Relaxed surfaces of Ti2AlN (P63/mmc)

Miller indices refer to the conventional cell with roughly a = 3.0 Å, c = 13.6 Å. A slab's termination, or an adsorbate's site, needn't be the most stable one. Unless it was free, the lattice is the bulk crystal's, which may come from another functional.

A (10-10) slab (8 Al, 8 N and 16 Ti atoms), relaxed in r2SCAN:
32
Lattice="2.9763 0 0 0 13.622 0 0 0 25.8695" pbc="T T F"
Al 1.488 3.405 7.556
Ti 0 1.157 8.349
Ti 0 5.654 8.349
N 1.488 6.874 8.993
N 1.488 13.559 8.993
Ti 0 7.93 9.928
Ti 0 12.503 9.928
Al 0 3.405 9.996
Ti 1.488 1.18 10.797
Ti 1.488 5.631 10.797
Al 1.488 10.216 10.802
N 0 6.823 11.643
N 0 13.61 11.643
Al 1.488 3.405 12.519
Ti 1.488 7.97 12.524
Ti 1.488 12.463 12.524
Ti 0 1.159 13.345
Ti 0 5.652 13.345
Al 0 10.216 13.351
N 1.488 0.012 14.226
N 1.488 6.799 14.226
Al 0 3.405 15.068
Ti 0 7.991 15.072
Ti 0 12.442 15.072
Ti 1.488 1.119 15.941
Ti 1.488 5.692 15.941
Al 1.488 10.216 15.874
N 0 0.063 16.877
N 0 6.748 16.877
Ti 1.488 7.968 17.521
Ti 1.488 12.465 17.521
Al 0 10.216 18.314

A (10-11) slab (10 Al, 10 N and 20 Ti atoms), relaxed in r2SCAN with the first 17 atoms held:
40
Lattice="2.9763 0 0 1.4882 13.8637 0 0 0 28.2131" pbc="T T F"
Ti 2.976 11.6 11.565
Al 1.488 9.24 11.993
N 2.976 5.734 12.204
Al 1.488 2.228 12.415
Ti 1.488 13.731 12.843
Ti 1.488 6.719 13.265
N 2.976 12.426 13.471
Ti 2.976 4.269 13.676
Ti 1.488 11.121 14.098
Al 2.976 8.76 14.526
N 1.488 5.255 14.737
Al 2.976 1.749 14.948
Ti 2.976 13.252 15.376
Ti 2.976 6.24 15.798
N 1.488 11.947 16.003
Ti 1.488 3.79 16.209
Ti 2.976 10.642 16.631
Al 1.488 3.106 7.523
Ti 2.976 0.77 7.91
N 2.976 13.314 8.311
Ti 2.976 5.143 8.726
Ti 1.488 12.117 9.044
N 1.488 6.191 9.598
Al 2.976 9.752 9.554
Al 2.976 2.672 9.95
Ti 1.488 0.342 10.32
Ti 2.976 7.13 10.664
N 1.488 12.892 10.944
Ti 1.488 4.708 11.158
Al 1.488 8.281 17.029
N 2.976 4.767 17.264
Al 1.488 1.27 17.452
Ti 1.488 12.733 17.905
Ti 1.488 5.775 18.346
N 2.976 11.53 18.629
Ti 2.976 3.338 18.747
Ti 1.488 10.211 19.044
Al 2.976 7.908 19.505
N 1.488 4.19 19.872
Ti 2.976 5.274 20.633

A (20-21) slab (16 Al, 16 N and 32 Ti atoms), relaxed in r2SCAN with the first 28 atoms held:
64
Lattice="2.9763 0 0 1.4882 27.3656 0 0 0 26.6781" pbc="T T F"
Ti 1.488 18.777 11.199
Al 1.488 2.824 11.416
N 2.976 13.076 11.523
Al 1.488 23.328 11.63
Ti 1.488 7.375 11.846
Ti 2.976 0.513 12.06
N 2.976 19.857 12.164
Ti 1.488 11.835 12.268
Ti 2.976 4.973 12.482
Al 1.488 16.385 12.699
N 2.976 26.637 12.806
Al 2.976 9.524 12.913
Ti 1.488 20.936 13.129
Ti 2.976 14.074 13.343
N 1.488 6.052 13.447
Ti 1.488 25.396 13.551
Ti 2.976 18.534 13.765
Al 2.976 2.581 13.982
N 1.488 12.833 14.089
Al 2.976 23.085 14.196
Ti 2.976 7.132 14.413
Ti 1.488 0.27 14.626
N 1.488 19.614 14.73
Ti 2.976 11.592 14.835
Ti 1.488 4.73 15.048
Al 2.976 16.142 15.265
N 1.488 26.394 15.372
Al 1.488 9.281 15.479
Ti 2.976 5.492 7.578
Al 1.488 16.858 7.764
N 1.488 6.642 8.234
Ti 2.976 14.546 8.349
Ti 2.976 19.022 8.764
Al 2.976 2.971 8.934
N 1.488 13.271 8.874
Ti 2.976 7.598 9.273
N 1.488 20.176 9.521
Ti 1.488 0.713 9.607
Ti 2.976 12.132 9.704
Ti 1.488 5.21 9.9
Al 2.976 16.63 10.193
N 1.488 26.81 10.151
Al 1.488 9.779 10.365
Ti 2.976 21.136 10.554
Ti 1.488 14.335 10.791
N 2.976 6.311 10.882
Ti 2.976 25.679 10.983
Ti 2.976 20.712 15.684
Ti 1.488 13.787 15.912
N 2.976 5.768 16.065
Ti 2.976 25.134 16.104
Ti 1.488 18.341 16.338
Al 1.488 2.269 16.47
N 2.976 12.65 16.748
Al 1.488 22.845 16.7
Ti 1.488 6.876 16.851
Ti 1.488 27.327 17.188
Ti 1.488 11.377 17.283
N 2.976 19.305 17.367
Al 2.976 9.051 17.88
N 2.976 26.195 18.03
Ti 1.488 20.457 18.125
Ti 1.488 24.921 18.549
Al 2.976 22.613 19.134

A (0001) slab (2 Al, 2 N and 4 Ti atoms), relaxed in r2SCAN with the first 3 atoms held:
8
Lattice="2.9763 0 0 -1.4882 2.5776 0 0 0 26.082" pbc="T T F"
Al 1.488 0.859 11.921
Ti 0 1.718 14.161
N 0 0 15.326
Ti 1.488 0.859 7.38
N 0 0 8.51
Ti 0 1.718 9.673
Ti 1.488 0.859 16.507
Al 0 1.718 18.73
